Relaxed crystal structures

ErCo2B2 (I4/mmm), relaxed in PBE:
{"group": "I4/mmm", "cell": {"a": 3.535, "c": 9.238}, "sites": [["Er", "2a", 0, 0, 0], ["Co", "4d", 0, 0.5, 0.25], ["B", "4e", 0, 0, 0.3525]]}

ErFe2B2 (I4/mmm), relaxed in PBE:
{"group": "I4/mmm", "cell": {"a": 3.583, "c": 9.319}, "sites": [["Er", "2a", 0, 0, 0], ["Fe", "4d", 0, 0.5, 0.25], ["B", "4e", 0, 0, 0.3461]]}

ErMoB3 (P21/m), relaxed in PBE:
{"group": "P2_1/m", "cell": {"a": 5.944, "b": 3.126, "c": 6.912, "beta": 115.13}, "sites": [["Er", "2e", 0.2137, 0.75, 0.3925], ["Mo", "2e", 0.2811, 0.75, 0.9222], ["B", "2e", 0.0833, 0.25, 0.0479], ["B", "2e", 0.4215, 0.25, 0.2111], ["B", "2e", 0.5815, 0.75, 0.2635]]}

ErNi2B2 (C2/c), relaxed in PBE:
{"group": "C2/c", "cell": {"a": 9.11, "b": 5.839, "c": 6.606, "beta": 135.85}, "sites": [["Er", "4e", 0, 0.8561, 0.25], ["Ni", "8f", 0.3596, 0.8631, -0.015], ["B", "8f", 0.3202, 0.8978, 0.2486]]}

ErNi2B2 (C2/c), no spin, relaxed in PBE:
{"group": "C2/c", "cell": {"a": 8.366, "b": 5.229, "c": 6.94, "beta": 127.8}, "sites": [["Er", "4e", 0, 0.8672, 0.25], ["Ni", "8f", 0.1771, 0.6558, -0.2004], ["B", "8f", 0.6036, 0.925, 0.5234]]}

ErNi2B2 (C2/c), relaxed in PBE:
{"group": "C2/c", "cell": {"a": 8.366, "b": 5.229, "c": 6.94, "beta": 127.8}, "sites": [["Er", "4e", 0, 0.8672, 0.25], ["Ni", "8f", 0.1771, 0.6558, -0.2004], ["B", "8f", 0.6037, 0.925, 0.5234]]}

ErWB2 (Pnma), relaxed in PBE:
{"group": "Pnma", "cell": {"a": 5.922, "b": 5.364, "c": 6.543}, "sites": [["Er", "4c", 0.0148, 0.25, 0.6637], ["W", "4c", 0.1807, 0.25, 0.1913], ["B", "8d", 0.3689, 0.0733, 0.4689]]}

ErCo2B2 (C2/c), relaxed in PBE:
{"group": "C2/c", "cell": {"a": 8.361, "b": 5.029, "c": 6.947, "beta": 126.95}, "sites": [["Er", "4e", 0, 0.8754, 0.25], ["Co", "8f", 0.1777, 0.6486, -0.2052], ["B", "8f", 0.6017, 0.9181, 0.5152]]}

ErCo2B2 (P-1), relaxed in PBE:
{"group": "P-1", "cell": {"a": 4.814, "b": 5.016, "c": 5.757, "alpha": 100.36, "beta": 104.48, "gamma": 114.54}, "sites": [["Er", "2i", 0.14, 0.4005, 0.2661], ["Co", "2i", 0.1571, 0.1937, 0.7328], ["Co", "2i", 0.4218, 0.0039, 0.1813], ["B", "2i", 0.3159, 0.0042, 0.4949], ["B", "2i", 0.4379, 0.6354, 0.9512]]}

ErW2B2 (C2/c), relaxed in PBE:
{"group": "C2/c", "cell": {"a": 8.508, "b": 5.954, "c": 7.857, "beta": 131.21}, "sites": [["Er", "4e", 0, 0.8354, 0.25], ["W", "8f", 0.1711, 0.6717, -0.207], ["B", "8f", 0.6209, 0.9834, 0.5252]]}

ErNiB2 (Pnma), relaxed in PBE:
{"group": "Pnma", "cell": {"a": 5.922, "b": 5.161, "c": 6.039}, "sites": [["Er", "4c", 0.0186, 0.25, 0.6614], ["Ni", "4c", 0.1862, 0.25, 0.1729], ["B", "8d", 0.3728, 0.0855, 0.4582]]}

ErCo2B2 (Fddd), relaxed in PBE:
{"group": "Fddd", "origin": 2, "cell": {"a": 5.556, "b": 8.627, "c": 9.926}, "sites": [["Er", "8a", 0.125, 0.125, 0.125], ["Co", "16g", 0.125, 0.125, 0.4992], ["B", "16f", 0.125, 0.4437, 0.125]]}
